Relaxed crystal structures

BeAlB (P-3m1), relaxed in r2SCAN:
{"group": "P-3m1", "cell": {"a": 3.523, "c": 17.04}, "sites": [["Be", "2d", "2/3", "1/3", 0.0347], ["B", "2d", "1/3", "2/3", 0.0806], ["Al", "2c", 0, 0, 0.1183], ["Be", "2d", "1/3", "2/3", 0.2008], ["B", "2c", 0, 0, 0.2475], ["Al", "2d", "2/3", "1/3", 0.2846], ["Be", "2c", 0, 0, 0.3679], ["B", "2d", "2/3", "1/3", 0.4139], ["Al", "2d", "1/3", "2/3", 0.451]]}

BeAlB (P-3m1), relaxed in r2SCAN:
{"group": "P-3m1", "cell": {"a": 3.46, "c": 17.714}, "sites": [["B", "1a", 0, 0, 0], ["Be", "2d", "1/3", "2/3", 0.0291], ["Al", "2c", 0, 0, 0.1189], ["B", "2d", "1/3", "2/3", 0.1654], ["Be", "2d", "2/3", "1/3", 0.1987], ["Al", "2d", "1/3", "2/3", 0.2847], ["B", "2d", "2/3", "1/3", 0.3311], ["Be", "2c", 0, 0, 0.3643], ["Al", "2d", "2/3", "1/3", 0.4503], ["B", "1b", 0, 0, 0.5]]}

Be2Al3B4 (P-3m1), relaxed in r2SCAN:
{"group": "P-3m1", "cell": {"a": 3.166, "c": 9.507}, "sites": [["Al", "1a", 0, 0, 0], ["Al", "2c", 0, 0, 0.3211], ["Be", "2d", "1/3", "2/3", 0.1656], ["B", "2d", "2/3", "1/3", 0.1623], ["B", "2d", "1/3", "2/3", 0.4921]]}
